Relaxed crystal structures

Au2SnSeS2 (Cmc21), relaxed in HSE06+D3:
{"group": "Cmc2_1", "cell": {"a": 11.348, "b": 7.952, "c": 6.572}, "sites": [["Au", "8b", 0.1549, 0.0082, 0], ["Sn", "4a", 0, 0.3496, 0.3421], ["Se", "4a", 0, 0.3482, 0.7303], ["S", "8b", 0.1778, 0.1996, 0.2585]]}

Ag2SiSeS2 (Cmc21), relaxed in HSE06+D3:
{"group": "Cmc2_1", "cell": {"a": 11.502, "b": 7.028, "c": 6.435}, "sites": [["Ag", "8b", 0.1601, 0.134, 0], ["Si", "4a", 0, 0.3383, 0.4577], ["Se", "4a", 0, 0.358, 0.8225], ["S", "8b", 0.1537, 0.2017, 0.3812]]}
